Relaxed structures: P63/mmc NiSb(0001) on Pnma YAlO3(110)

7 cells of NiSb(0001) on 2 of YAlO3(110), with [1-540] along [001]; the film is strained by +1.1% and −0.2% in the plane and −0.3% along its normal. The learned potential PET-MAD placed the film on the substrate, for up to three pairs of terminations. DFT then relaxed up to 6 Å on each side of the interface, with the rest of the substrate held and the rest of the film rigid, and the same atoms of each slab alone.

The interface (36 Al, 35 Ni, 108 O, 35 Sb and 36 Y atoms), relaxed in r2SCAN+rVV10:
250
Lattice="-10.336 0 0 -5.168 -9.0734 0 0 0 46.08" pbc="T T F"
O -7.953 -0.339 6.865
O -2.785 -0.339 6.865
Y -12.773 -7.302 7.079
Y -7.605 -7.302 7.079
O -10.561 -7.339 7.254
O -5.393 -7.339 7.254
O -12.017 -5.191 7.487
O -6.849 -5.191 7.487
Al -10.479 -5.78 8.27
Al -5.311 -5.78 8.27
Al -7.768 -1.21 8.314
Al -2.6 -1.21 8.314
O -13.948 -6.681 8.879
O -8.78 -6.681 8.879
Y -10.226 -8.586 9.085
Y -5.058 -8.586 9.085
O -9.881 -4.265 9.077
O -4.713 -4.265 9.077
O -6.757 -2.377 9.16
O -1.589 -2.377 9.16
O -9.268 -1.531 9.216
O -4.1 -1.531 9.216
O -12.438 -8.83 9.335
O -7.27 -8.83 9.335
Y -12.864 -4.458 9.368
Y -7.696 -4.458 9.368
O -11.37 -6.46 9.717
O -6.202 -6.46 9.717
Al -10.342 -2.783 10.14
Al -5.174 -2.783 10.14
Al -12.901 -7.288 10.386
Al -7.733 -7.288 10.386
O -14.407 -8.196 11.036
O -9.238 -8.196 11.036
Y -7.804 -1.145 11.208
Y -2.636 -1.145 11.208
O -13.347 -5.733 11.307
O -8.179 -5.733 11.307
O -11.415 -3.909 11.328
O -6.247 -3.909 11.328
O -8.844 -3.136 11.361
O -3.676 -3.136 11.361
O -10.763 -1.319 11.433
O -5.595 -1.319 11.433
Y -10.38 -5.909 11.636
Y -5.212 -5.909 11.636
O -11.853 -7.948 11.794
O -6.685 -7.948 11.794
Al -7.752 -4.29 12.418
Al -2.584 -4.29 12.418
Al -10.338 -8.838 12.453
Al -5.17 -8.838 12.453
O -8.818 -0.661 13.153
O -3.65 -0.661 13.153
Y -10.275 -2.64 13.303
Y -5.107 -2.64 13.303
O -9.907 -7.274 13.437
O -4.739 -7.274 13.437
O -11.854 -5.465 13.525
O -6.686 -5.465 13.525
O -9.27 -4.675 13.53
O -4.102 -4.675 13.53
O -7.323 -2.867 13.617
O -2.155 -2.867 13.617
Y -12.859 -7.5 13.751
Y -7.691 -7.5 13.751
O -6.234 -0.406 13.901
O -1.066 -0.406 13.901
Al -10.336 -5.847 14.604
Al -5.168 -5.847 14.604
Al -7.752 -1.31 14.604
Al -2.584 -1.31 14.604
O -9.27 -2.213 15.305
O -4.102 -2.213 15.305
Y -7.813 -4.193 15.456
Y -2.645 -4.193 15.456
O -13.349 -8.826 15.59
O -8.181 -8.826 15.59
O -11.402 -7.018 15.677
O -6.234 -7.018 15.677
O -8.818 -6.228 15.682
O -3.65 -6.228 15.682
O -10.765 -4.42 15.77
O -5.597 -4.42 15.77
Y -10.397 -9.053 15.904
Y -5.229 -9.053 15.904
O -6.686 -1.959 16.054
O -1.518 -1.959 16.054
Al -12.92 -7.399 16.756
Al -7.752 -7.399 16.756
Al -10.336 -2.863 16.756
Al -5.168 -2.863 16.756
O -8.818 -3.766 17.458
O -3.65 -3.766 17.458
Y -10.275 -5.746 17.608
Y -5.107 -5.746 17.608
O -9.907 -1.306 17.742
O -4.739 -1.306 17.742
O -11.854 -8.571 17.83
O -6.686 -8.571 17.83
O -14.438 -7.78 17.835
O -9.27 -7.78 17.835
O -12.491 -5.972 17.922
O -7.323 -5.972 17.922
Y -7.691 -1.532 18.056
Y -2.523 -1.532 18.056
O -11.402 -3.512 18.206
O -6.234 -3.512 18.206
Al -10.336 -8.952 18.909
Al -5.168 -8.952 18.909
Al -7.752 -4.415 18.909
Al -2.584 -4.415 18.909
O -9.27 -5.319 19.61
O -4.102 -5.319 19.61
Y -12.981 -7.298 19.761
Y -7.813 -7.298 19.761
O -8.181 -2.858 19.895
O -3.013 -2.858 19.895
O -6.234 -1.05 19.982
O -1.066 -1.05 19.982
O -8.818 -0.26 19.987
O -3.65 -0.26 19.987
O -10.765 -7.525 20.075
O -5.597 -7.525 20.075
Y -10.397 -3.085 20.209
Y -5.229 -3.085 20.209
O -11.854 -5.065 20.359
O -6.686 -5.065 20.359
Al -10.331 -5.967 21.056
Al -5.173 -5.961 21.071
Al -7.76 -1.432 21.072
Al -2.573 -1.424 21.077
O -14.002 -6.899 21.695
O -8.803 -6.828 21.764
Y -10.304 -8.887 21.892
Y -5.101 -8.858 21.895
O -4.752 -4.368 22.025
O -9.928 -4.447 22.133
O -6.669 -2.555 22.133
O -12.509 -9.051 22.222
O -7.321 -9.056 22.189
Y -12.913 -4.573 22.236
O -1.496 -2.603 22.154
O -9.273 -1.814 22.179
O -4.073 -1.802 22.156
Y -7.659 -4.59 22.392
O -11.421 -6.649 22.483
O -6.205 -6.584 22.547
Al -7.713 -7.507 23.138
Al -12.961 -7.487 23.165
Al -5.148 -2.911 23.312
Al -10.356 -2.976 23.368
O -9.272 -8.308 23.84
O -14.44 -8.39 23.898
O -13.485 -5.91 23.977
Y -7.768 -1.305 24.063
Y -2.7 -1.266 24.118
O -6.213 -4.092 24.217
Y -10.291 -6.11 24.304
O -8.102 -5.989 24.288
O -8.753 -3.41 24.274
O -3.597 -3.312 24.307
O -5.579 -1.374 24.316
O -11.44 -4.238 24.377
O -10.866 -1.565 24.441
O -6.694 -8.239 24.585
Y -5.317 -6.152 24.652
O -11.919 -8.121 24.771
Al -2.679 -4.571 25.093
Al -10.277 -8.937 25.228
Al -10.275 -0.085 25.214
Al -7.561 -4.178 25.403
O -8.733 -0.784 26.018
O -3.645 -0.545 26.077
O -10.031 -7.247 26.218
Y -7.809 -7.441 26.329
O -5.073 -7.734 26.368
O -13.492 -5.581 26.402
O -6.776 -5.427 26.396
Y -13.178 -7.804 26.682
Ni -8.094 -2.267 27.107
Ni -6.724 -4.147 27.91
Ni -3.744 -1.181 27.886
Ni -10.361 -2.638 28.044
Ni -9.874 -6.7 28.07
Ni -5.709 -7.916 28.175
Ni -3.008 -5.251 28.209
Sb -6.063 -1.869 28.812
Sb -8.991 -4.454 28.92
Sb -2.311 -3 28.997
Sb -5.225 -5.697 29.248
Sb -8.135 -8.264 29.261
Sb -9.611 -0.63 29.267
Sb -11.932 -6.96 29.418
Ni -6.766 -3.945 30.412
Ni -3.773 -1.392 30.401
Ni -7.378 -0.185 30.39
Ni -9.643 -6.544 30.506
Ni -10.434 -2.732 30.518
Ni -5.939 -7.889 30.557
Ni -3.033 -5.184 30.576
Sb -10.384 -8.756 31.727
Sb -7.427 -6.111 31.732
Sb -4.533 -3.498 31.694
Sb -8.176 -2.254 31.695
Sb -1.538 -0.977 31.725
Sb -14.052 -7.45 31.756
Sb -11.124 -4.829 31.758
Ni -5.966 -7.864 33.017
Ni -9.657 -6.568 33.017
Ni -3.012 -5.272 33.017
Ni -6.704 -3.976 33.017
Ni -10.395 -2.679 33.017
Ni -3.751 -1.383 33.017
Ni -7.442 -0.087 33.017
Sb -8.188 -8.301 34.288
Sb -11.879 -7.005 34.288
Sb -5.235 -5.708 34.288
Sb -8.926 -4.412 34.288
Sb -2.282 -3.116 34.288
Sb -5.973 -1.82 34.288
Sb -9.664 -0.523 34.288
Ni -5.963 -7.864 35.525
Ni -9.655 -6.568 35.525
Ni -3.01 -5.272 35.525
Ni -6.701 -3.975 35.525
Ni -10.393 -2.679 35.525
Ni -3.748 -1.383 35.525
Ni -7.44 -0.087 35.525
Sb -10.387 -8.722 36.874
Sb -14.079 -7.425 36.874
Sb -7.434 -6.129 36.874
Sb -11.125 -4.833 36.874
Sb -4.481 -3.537 36.874
Sb -8.172 -2.24 36.874
Sb -1.528 -0.944 36.874
Ni -5.969 -7.865 38.057
Ni -9.66 -6.569 38.057
Ni -3.016 -5.272 38.057
Ni -6.707 -3.976 38.057
Ni -10.399 -2.68 38.057
Ni -3.754 -1.384 38.057
Ni -7.445 -0.088 38.057
Sb -8.192 -8.304 39.262
Sb -11.883 -7.008 39.262
Sb -5.239 -5.712 39.262
Sb -8.93 -4.416 39.262
Sb -2.285 -3.119 39.262
Sb -5.977 -1.823 39.262
Sb -9.668 -0.527 39.262

The strained slab of P63/mmc NiSb(0001) alone (35 Ni and 35 Sb atoms), relaxed in r2SCAN+rVV10:
70
Lattice="-10.336 0 0 -5.168 -9.0734 0 0 0 25.6" pbc="T T F"
Ni -5.998 -7.779 7.203
Ni -9.74 -6.821 7.155
Ni -13.291 -5.298 7.232
Ni -6.69 -3.962 7.247
Ni -10.422 -2.665 7.242
Ni -3.629 -1.347 7.197
Sb -9.015 -4.608 7.826
Sb -5.86 -1.749 8.076
Sb -9.722 -0.426 8.11
Sb -8.164 -8.307 8.242
Sb -11.932 -7.101 8.189
Sb -5.204 -5.67 8.164
Sb -2.285 -3.127 8.2
Ni -8.211 -2.339 8.428
Ni -7.449 -0.083 9.533
Ni -9.656 -6.479 9.631
Ni -5.956 -7.833 9.676
Ni -3 -5.246 9.679
Ni -6.607 -3.945 9.672
Ni -10.454 -2.591 9.682
Ni -3.764 -1.371 9.681
Sb -10.401 -8.675 10.801
Sb -14.054 -7.417 10.821
Sb -7.427 -6.078 10.813
Sb -11.107 -4.792 10.806
Sb -1.528 -0.901 10.847
Sb -4.46 -3.504 10.851
Sb -8.164 -2.217 10.894
Ni -5.968 -7.829 12.151
Ni -9.659 -6.533 12.151
Ni -3.014 -5.237 12.151
Ni -6.706 -3.94 12.151
Ni -10.397 -2.644 12.151
Ni -3.753 -1.348 12.151
Ni -7.444 -0.052 12.151
Sb -8.19 -8.265 13.422
Sb -11.881 -6.969 13.422
Sb -5.237 -5.673 13.422
Sb -8.928 -4.377 13.422
Sb -2.284 -3.081 13.422
Sb -5.975 -1.784 13.422
Sb -9.666 -0.488 13.422
Ni -5.965 -7.829 14.659
Ni -9.657 -6.533 14.659
Ni -3.012 -5.236 14.659
Ni -6.703 -3.94 14.659
Ni -10.395 -2.644 14.659
Ni -3.75 -1.348 14.659
Ni -7.442 -0.051 14.659
Sb -10.389 -8.686 16.008
Sb -14.081 -7.39 16.008
Sb -7.436 -6.094 16.008
Sb -11.127 -4.798 16.008
Sb -4.483 -3.502 16.008
Sb -8.174 -2.205 16.008
Sb -1.53 -0.909 16.008
Ni -5.971 -7.83 17.19
Ni -9.662 -6.534 17.19
Ni -3.018 -5.237 17.19
Ni -6.709 -3.941 17.19
Ni -10.401 -2.645 17.19
Ni -3.756 -1.349 17.19
Ni -7.447 -0.052 17.19
Sb -8.194 -8.269 18.396
Sb -11.885 -6.973 18.396
Sb -5.24 -5.677 18.396
Sb -8.932 -4.38 18.396
Sb -2.287 -3.084 18.396
Sb -5.979 -1.788 18.396
Sb -9.67 -0.492 18.396

The interface (36 Al, 35 Ni, 108 O, 35 Sb and 36 Y atoms), relaxed in r2SCAN+rVV10:
250
Lattice="-10.336 0 0 -5.168 -9.0734 0 0 0 46.08" pbc="T T F"
O -8.19 -2.533 7.035
O -3.022 -2.533 7.035
Y -10.291 -2.723 7.245
Y -5.123 -2.723 7.245
O -11.321 -4.767 7.273
O -6.153 -4.767 7.273
O -6.027 -0.744 7.252
O -0.859 -0.744 7.252
Al -7.548 -1.295 8.129
Al -2.38 -1.295 8.129
Al -10.288 -5.632 8.35
Al -5.12 -5.632 8.35
O -14.125 -6.733 8.593
O -8.957 -6.733 8.593
Y -10.331 -8.648 8.918
Y -5.163 -8.648 8.918
O -9.728 -4.125 9.122
O -4.56 -4.125 9.122
O -12.544 -8.845 9.237
O -7.375 -8.845 9.237
Y -12.729 -4.375 9.156
Y -7.561 -4.375 9.156
O -6.601 -2.406 9.231
O -1.433 -2.406 9.231
O -9.227 -1.506 9.196
O -4.059 -1.506 9.196
O -11.447 -6.389 9.48
O -6.279 -6.389 9.48
Al -12.989 -7.27 10.158
Al -7.821 -7.27 10.158
Al -10.266 -2.73 10.283
Al -5.098 -2.73 10.283
O -14.47 -8.15 10.931
O -9.303 -8.15 10.931
O -13.379 -5.68 11.101
O -8.211 -5.68 11.101
Y -7.814 -1.057 11.107
Y -2.646 -1.057 11.107
O -11.362 -3.938 11.298
O -6.194 -3.938 11.298
O -8.804 -3.061 11.377
O -3.636 -3.061 11.377
O -10.769 -1.302 11.417
O -5.601 -1.302 11.417
Y -10.413 -5.963 11.566
Y -5.245 -5.963 11.566
O -11.878 -7.907 11.672
O -6.71 -7.907 11.672
Al -7.754 -4.28 12.331
Al -2.586 -4.28 12.331
Al -10.343 -8.828 12.381
Al -5.175 -8.828 12.381
O -8.818 -0.661 13.087
O -3.65 -0.661 13.087
Y -10.275 -2.64 13.237
Y -5.107 -2.64 13.237
O -9.907 -7.274 13.371
O -4.739 -7.274 13.371
O -11.854 -5.465 13.459
O -6.686 -5.465 13.459
O -9.27 -4.675 13.464
O -4.102 -4.675 13.464
O -7.323 -2.867 13.551
O -2.155 -2.867 13.551
Y -12.859 -7.5 13.685
Y -7.691 -7.5 13.685
O -6.234 -0.406 13.835
O -1.066 -0.406 13.835
Al -10.336 -5.847 14.537
Al -5.168 -5.847 14.537
Al -7.752 -1.31 14.537
Al -2.584 -1.31 14.537
O -9.27 -2.213 15.239
O -4.102 -2.213 15.239
Y -7.813 -4.193 15.389
Y -2.645 -4.193 15.389
O -13.349 -8.826 15.523
O -8.181 -8.826 15.523
O -11.402 -7.018 15.611
O -6.234 -7.018 15.611
O -8.818 -6.228 15.616
O -3.65 -6.228 15.616
O -10.765 -4.42 15.704
O -5.597 -4.42 15.704
Y -10.397 -9.053 15.838
Y -5.229 -9.053 15.838
O -6.686 -1.959 15.988
O -1.518 -1.959 15.988
Al -12.92 -7.399 16.69
Al -7.752 -7.399 16.69
Al -10.336 -2.863 16.69
Al -5.168 -2.863 16.69
O -8.818 -3.766 17.392
O -3.65 -3.766 17.392
Y -10.275 -5.746 17.542
Y -5.107 -5.746 17.542
O -9.907 -1.306 17.676
O -4.739 -1.306 17.676
O -11.854 -8.571 17.764
O -6.686 -8.571 17.764
O -14.438 -7.78 17.769
O -9.27 -7.78 17.769
O -12.491 -5.972 17.856
O -7.323 -5.972 17.856
Y -7.691 -1.532 17.99
Y -2.523 -1.532 17.99
O -11.402 -3.512 18.14
O -6.234 -3.512 18.14
Al -10.336 -8.952 18.842
Al -5.168 -8.952 18.842
Al -7.752 -4.415 18.842
Al -2.584 -4.415 18.842
O -9.27 -5.319 19.544
O -4.102 -5.319 19.544
Y -12.981 -7.298 19.695
Y -7.813 -7.298 19.695
O -8.181 -2.858 19.828
O -3.013 -2.858 19.828
O -6.234 -1.05 19.916
O -1.066 -1.05 19.916
O -8.818 -0.26 19.921
O -3.65 -0.26 19.921
O -10.765 -7.525 20.009
O -5.597 -7.525 20.009
Y -10.397 -3.085 20.143
Y -5.229 -3.085 20.143
O -11.854 -5.065 20.293
O -6.686 -5.065 20.293
Al -10.327 -5.969 20.994
Al -5.164 -5.973 21.002
Al -7.762 -1.441 21.028
Al -2.592 -1.436 21.039
O -13.973 -6.885 21.708
O -8.798 -6.886 21.707
Y -10.274 -8.845 21.798
Y -5.114 -8.817 21.86
O -9.899 -4.415 21.957
O -4.753 -4.415 21.959
O -6.719 -2.665 22.025
O -4.173 -1.795 22.033
O -1.53 -2.606 22.099
O -9.314 -1.779 22.109
Y -12.876 -4.645 22.233
O -7.333 -0.028 22.244
O -2.151 -0.041 22.214
Y -7.683 -4.688 22.266
O -11.38 -6.649 22.427
O -6.195 -6.643 22.469
Al -5.217 -2.978 23.079
Al -7.695 -7.557 23.199
Al -12.876 -7.512 23.207
Al -10.375 -3.015 23.159
O -9.249 -8.441 23.866
O -14.409 -8.348 23.966
O -8.165 -6.008 24.134
O -13.295 -5.926 24.105
O -11.438 -4.246 24.13
O -8.852 -3.386 24.14
O -3.708 -3.272 24.112
Y -8.01 -1.307 24.105
O -6.244 -4.3 24.241
Y -2.567 -1.311 24.238
O -5.834 -1.63 24.265
Y -10.393 -6.219 24.429
Y -5.152 -6.251 24.541
O -10.71 -1.583 24.464
O -6.613 -8.225 24.594
O -11.734 -8.1 24.698
Al -5.235 -0.118 24.984
Al -2.672 -4.368 25.13
Al -7.941 -4.543 25.182
Al -5.169 -9.023 25.362
Y -5.211 -3.025 26.038
O -4.124 -0.989 26.012
O -9.497 -5.039 26.13
O -4.091 -4.921 26.121
O -2.029 -3.019 26.146
O -8.975 -0.869 26.154
O -7.411 -3.276 26.296
Y -10.139 -2.912 26.373
Ni -6.101 -7.688 27.56
Ni -9.919 -6.069 27.723
Ni -8.072 -0.12 27.73
Ni -3.548 -5.013 27.943
Ni -4.135 -1.059 27.929
Ni -2.266 -2.787 28.024
Ni -7.161 -3.668 28.082
Sb -10.89 -8.355 28.628
Sb -14.432 -7.259 28.83
Sb -7.667 -5.99 28.837
Sb -1.849 -0.53 28.819
Sb -11.577 -4.76 29.018
Sb -4.887 -3.227 29.133
Sb -8.615 -2.039 29.233
Ni -12.942 -8.901 30.234
Ni -10.024 -6.396 30.216
Ni -10.959 -2.445 30.185
Ni -6.292 -7.635 30.278
Ni -3.421 -5.068 30.342
Ni -4.219 -1.037 30.295
Ni -7.102 -3.77 30.416
Sb -8.577 -8.048 31.494
Sb -12.264 -6.791 31.535
Sb -9.392 -4.2 31.508
Sb -2.724 -2.856 31.546
Sb -10.073 -0.307 31.516
Sb -5.645 -5.513 31.553
Sb -6.394 -1.557 31.572
Ni -13.034 -8.935 32.814
Ni -6.389 -7.639 32.814
Ni -10.08 -6.343 32.814
Ni -3.436 -5.046 32.814
Ni -7.127 -3.75 32.814
Ni -10.819 -2.454 32.814
Ni -4.174 -1.158 32.814
Sb -10.812 -8.499 34.085
Sb -4.167 -7.202 34.085
Sb -7.858 -5.906 34.085
Sb -11.55 -4.61 34.085
Sb -4.905 -3.314 34.085
Sb -8.597 -2.018 34.085
Sb -1.952 -0.721 34.085
Ni -13.036 -8.935 35.322
Ni -6.392 -7.639 35.322
Ni -10.083 -6.343 35.322
Ni -3.438 -5.047 35.322
Ni -7.13 -3.751 35.322
Ni -10.821 -2.454 35.322
Ni -4.177 -1.158 35.322
Sb -8.612 -8.078 36.671
Sb -12.304 -6.782 36.671
Sb -5.659 -5.485 36.671
Sb -9.35 -4.189 36.671
Sb -2.706 -2.893 36.671
Sb -6.397 -1.597 36.671
Sb -10.089 -0.301 36.671
Ni -13.03 -8.934 37.854
Ni -6.386 -7.638 37.854
Ni -10.077 -6.342 37.854
Ni -3.433 -5.046 37.854
Ni -7.124 -3.75 37.854
Ni -10.816 -2.453 37.854
Ni -4.171 -1.157 37.854
Sb -10.808 -8.495 39.059
Sb -4.163 -7.199 39.059
Sb -7.854 -5.903 39.059
Sb -11.546 -4.606 39.059
Sb -4.901 -3.31 39.059
Sb -8.593 -2.014 39.059
Sb -1.948 -0.718 39.059

The interface (36 Al, 35 Ni, 108 O, 35 Sb and 36 Y atoms), relaxed in r2SCAN+rVV10:
250
Lattice="-10.336 0 0 -5.168 -9.0734 0 0 0 46.08" pbc="T T F"
O -8.19 -2.533 6.685
O -3.022 -2.533 6.685
O -11.321 -4.767 6.923
O -6.153 -4.767 6.923
Y -10.291 -2.723 6.895
Y -5.123 -2.723 6.895
O -6.027 -0.744 6.901
O -0.859 -0.744 6.901
Al -7.548 -1.295 7.778
Al -2.38 -1.295 7.778
Al -10.288 -5.632 8
Al -5.12 -5.632 8
O -14.125 -6.733 8.242
O -8.957 -6.733 8.242
Y -10.331 -8.648 8.567
Y -5.163 -8.648 8.567
Y -12.729 -4.375 8.805
Y -7.561 -4.375 8.805
O -9.728 -4.125 8.771
O -4.56 -4.125 8.771
O -9.227 -1.506 8.846
O -4.059 -1.506 8.846
O -12.544 -8.845 8.887
O -7.375 -8.845 8.887
O -6.601 -2.406 8.88
O -1.433 -2.406 8.88
O -11.447 -6.389 9.129
O -6.279 -6.389 9.129
Al -12.989 -7.27 9.808
Al -7.821 -7.27 9.808
Al -10.266 -2.73 9.932
Al -5.098 -2.73 9.932
O -14.47 -8.15 10.581
O -9.303 -8.15 10.581
O -13.379 -5.68 10.751
O -8.211 -5.68 10.751
Y -7.814 -1.057 10.757
Y -2.646 -1.057 10.757
O -11.362 -3.938 10.947
O -6.194 -3.938 10.947
O -8.804 -3.061 11.026
O -3.636 -3.061 11.026
O -10.769 -1.302 11.067
O -5.601 -1.302 11.067
Y -10.413 -5.963 11.216
Y -5.245 -5.963 11.216
O -11.878 -7.907 11.322
O -6.71 -7.907 11.322
Al -10.343 -8.828 12.031
Al -5.175 -8.828 12.031
Al -7.754 -4.28 11.98
Al -2.586 -4.28 11.98
O -8.818 -0.661 12.736
O -3.65 -0.661 12.736
Y -10.275 -2.64 12.886
Y -5.107 -2.64 12.886
O -9.907 -7.274 13.02
O -4.739 -7.274 13.02
O -11.854 -5.465 13.108
O -6.686 -5.465 13.108
O -9.27 -4.675 13.113
O -4.102 -4.675 13.113
O -7.323 -2.867 13.201
O -2.155 -2.867 13.201
Y -12.859 -7.5 13.335
Y -7.691 -7.5 13.335
O -6.234 -0.406 13.485
O -1.066 -0.406 13.485
Al -10.336 -5.847 14.187
Al -5.168 -5.847 14.187
Al -7.752 -1.31 14.187
Al -2.584 -1.31 14.187
O -9.27 -2.213 14.889
O -4.102 -2.213 14.889
Y -7.813 -4.193 15.039
Y -2.645 -4.193 15.039
O -13.349 -8.826 15.173
O -8.181 -8.826 15.173
O -11.402 -7.018 15.261
O -6.234 -7.018 15.261
O -8.818 -6.228 15.266
O -3.65 -6.228 15.266
O -10.765 -4.42 15.353
O -5.597 -4.42 15.353
Y -10.397 -9.053 15.487
Y -5.229 -9.053 15.487
O -6.686 -1.959 15.637
O -1.518 -1.959 15.637
Al -12.92 -7.399 16.339
Al -7.752 -7.399 16.339
Al -10.336 -2.863 16.339
Al -5.168 -2.863 16.339
O -8.818 -3.766 17.041
O -3.65 -3.766 17.041
Y -10.275 -5.746 17.192
Y -5.107 -5.746 17.192
O -9.907 -1.306 17.325
O -4.739 -1.306 17.325
O -11.854 -8.571 17.413
O -6.686 -8.571 17.413
O -14.438 -7.78 17.418
O -9.27 -7.78 17.418
O -12.491 -5.972 17.506
O -7.323 -5.972 17.506
Y -7.691 -1.532 17.64
Y -2.523 -1.532 17.64
O -11.402 -3.512 17.79
O -6.234 -3.512 17.79
Al -10.336 -8.952 18.492
Al -5.168 -8.952 18.492
Al -7.752 -4.415 18.492
Al -2.584 -4.415 18.492
O -9.27 -5.319 19.194
O -4.102 -5.319 19.194
Y -12.981 -7.298 19.344
Y -7.813 -7.298 19.344
O -8.181 -2.858 19.478
O -3.013 -2.858 19.478
O -6.234 -1.05 19.566
O -1.066 -1.05 19.566
O -8.818 -0.26 19.571
O -3.65 -0.26 19.571
O -10.765 -7.525 19.658
O -5.597 -7.525 19.658
Y -10.397 -3.085 19.792
Y -5.229 -3.085 19.792
O -11.854 -5.065 19.942
O -6.686 -5.065 19.942
Al -10.326 -5.966 20.647
Al -5.163 -5.976 20.646
Al -2.588 -1.452 20.714
Al -7.751 -1.437 20.656
O -13.967 -6.877 21.343
O -8.787 -6.891 21.365
Y -10.242 -8.832 21.454
Y -5.116 -8.837 21.465
O -9.875 -4.425 21.628
O -4.783 -4.43 21.628
O -11.841 -2.669 21.653
O -6.731 -2.647 21.692
O -9.295 -1.785 21.732
O -4.184 -1.8 21.68
Y -7.67 -4.689 21.936
Y -12.888 -4.643 21.886
O -2.134 -0.059 21.938
O -7.294 -0.011 21.865
O -6.191 -6.668 22.125
O -11.367 -6.629 22.083
Al -5.235 -2.974 22.743
Al -12.851 -7.498 22.836
Al -10.387 -3.016 22.769
Al -7.679 -7.563 22.877
O -14.382 -8.374 23.527
O -9.229 -8.418 23.559
O -13.306 -5.927 23.744
O -3.73 -3.284 23.737
Y -7.948 -1.332 23.668
O -8.11 -6.011 23.804
O -11.434 -4.237 23.826
O -8.838 -3.35 23.833
O -6.29 -4.222 23.909
O -10.859 -1.601 23.907
O -5.813 -1.619 23.946
Y -2.699 -1.325 24.049
Y -10.353 -6.187 24.107
Y -5.157 -6.18 24.155
O -11.726 -8.056 24.362
O -6.5 -8.138 24.472
Al -10.278 -0.118 24.713
Al -5.251 -0.089 24.674
Al -2.737 -4.381 24.818
Al -7.948 -4.54 24.894
O -9.106 -1.042 25.617
O -9.48 -5.003 25.749
O -4.197 -4.931 25.736
Y -10.377 -3.001 25.843
Y -5.127 -2.997 25.765
O -2.204 -2.948 25.769
O -4.192 -0.909 25.751
O -7.19 -3.709 26.312
Sb -12.195 -9 28.213
Sb -8.492 -7.716 28.229
Sb -4.782 -6.465 28.246
Sb -11.583 -5.211 28.225
Sb -7.745 -3.81 28.322
Sb -10.803 -1.06 28.328
Sb -3.993 -2.499 28.514
Ni -10.064 -3.366 29.354
Ni -10.722 -7.269 29.5
Ni -7.027 -5.935 29.481
Ni -6.345 -2.074 29.533
Ni -14.382 -8.559 29.555
Ni -3.356 -4.73 29.602
Ni -2.613 -0.718 29.63
Sb -6.296 -8.056 30.706
Sb -12.931 -6.849 30.726
Sb -9.287 -5.542 30.669
Sb -1.85 -2.944 30.731
Sb -8.553 -1.626 30.715
Sb -4.87 -0.319 30.702
Sb -5.549 -4.219 30.759
Ni -9.958 -3.383 32.031
Ni -14.434 -8.568 32.099
Ni -10.719 -7.24 32.089
Ni -7.056 -5.947 32.072
Ni -3.339 -4.667 32.12
Ni -6.291 -2.064 32.09
Ni -2.607 -0.785 32.116
Sb -12.198 -8.99 33.334
Sb -8.506 -7.694 33.334
Sb -4.815 -6.397 33.334
Sb -11.459 -5.101 33.334
Sb -7.768 -3.805 33.334
Sb -4.077 -2.509 33.334
Sb -10.721 -1.212 33.334
Ni -14.42 -8.554 34.605
Ni -10.729 -7.258 34.605
Ni -7.037 -5.962 34.605
Ni -3.346 -4.665 34.605
Ni -9.99 -3.369 34.605
Ni -6.299 -2.073 34.605
Ni -2.607 -0.777 34.605
Sb -6.308 -8.114 35.88
Sb -12.952 -6.817 35.88
Sb -9.261 -5.521 35.88
Sb -5.57 -4.225 35.88
Sb -1.878 -2.929 35.88
Sb -8.523 -1.633 35.88
Sb -4.831 -0.337 35.88
Ni -14.417 -8.552 37.092
Ni -10.725 -7.256 37.092
Ni -7.034 -5.96 37.092
Ni -3.342 -4.664 37.092
Ni -9.987 -3.367 37.092
Ni -6.296 -2.071 37.092
Ni -2.604 -0.775 37.092
Sb -12.201 -8.988 38.554
Sb -8.51 -7.692 38.554
Sb -4.819 -6.396 38.554
Sb -11.463 -5.099 38.554
Sb -7.772 -3.803 38.554
Sb -4.08 -2.507 38.554
Sb -10.725 -1.211 38.554
Ni -14.429 -8.549 39.492
Ni -10.737 -7.253 39.492
Ni -7.046 -5.957 39.492
Ni -3.354 -4.66 39.492
Ni -9.999 -3.364 39.492
Ni -6.308 -2.068 39.492
Ni -2.616 -0.772 39.492

The strained slab of P63/mmc NiSb(0001) alone (35 Ni and 35 Sb atoms), relaxed in r2SCAN+rVV10:
70
Lattice="-10.336 0 0 -5.168 -9.0734 0 0 0 25.6" pbc="T T F"
Sb -12.172 -8.976 7.132
Sb -8.481 -7.68 7.132
Sb -4.789 -6.384 7.132
Sb -11.434 -5.088 7.132
Sb -7.742 -3.791 7.132
Sb -4.051 -2.495 7.132
Sb -10.695 -1.199 7.132
Ni -14.396 -8.523 8.418
Ni -10.704 -7.227 8.418
Ni -7.013 -5.931 8.418
Ni -3.322 -4.635 8.418
Ni -9.966 -3.338 8.418
Ni -6.275 -2.042 8.418
Ni -2.583 -0.746 8.418
Sb -6.282 -8.078 9.546
Sb -12.927 -6.782 9.546
Sb -9.236 -5.485 9.546
Sb -5.544 -4.189 9.546
Sb -1.853 -2.893 9.546
Sb -8.497 -1.597 9.546
Sb -4.806 -0.301 9.546
Ni -14.388 -8.53 10.975
Ni -10.697 -7.233 10.975
Ni -7.005 -5.937 10.975
Ni -3.314 -4.641 10.975
Ni -9.959 -3.345 10.975
Ni -6.267 -2.049 10.975
Ni -2.576 -0.752 10.975
Sb -12.169 -8.972 12.207
Sb -8.478 -7.676 12.207
Sb -4.786 -6.379 12.207
Sb -11.431 -5.083 12.207
Sb -7.74 -3.787 12.207
Sb -4.048 -2.491 12.207
Sb -10.693 -1.194 12.207
Ni -14.392 -8.536 13.478
Ni -10.7 -7.24 13.478
Ni -7.009 -5.944 13.478
Ni -3.317 -4.647 13.478
Ni -9.962 -3.351 13.478
Ni -6.271 -2.055 13.478
Ni -2.579 -0.759 13.478
Sb -6.279 -8.096 14.753
Sb -12.924 -6.8 14.753
Sb -9.232 -5.503 14.753
Sb -5.541 -4.207 14.753
Sb -1.85 -2.911 14.753
Sb -8.494 -1.615 14.753
Sb -4.803 -0.319 14.753
Ni -14.388 -8.534 15.965
Ni -10.697 -7.238 15.965
Ni -7.005 -5.942 15.965
Ni -3.314 -4.646 15.965
Ni -9.959 -3.349 15.965
Ni -6.267 -2.053 15.965
Ni -2.576 -0.757 15.965
Sb -12.173 -8.97 17.427
Sb -8.482 -7.674 17.427
Sb -4.79 -6.378 17.427
Sb -11.435 -5.082 17.427
Sb -7.743 -3.785 17.427
Sb -4.052 -2.489 17.427
Sb -10.696 -1.193 17.427
Ni -14.4 -8.531 18.366
Ni -10.709 -7.235 18.366
Ni -7.017 -5.939 18.366
Ni -3.326 -4.643 18.366
Ni -9.971 -3.346 18.366
Ni -6.279 -2.05 18.366
Ni -2.588 -0.754 18.366
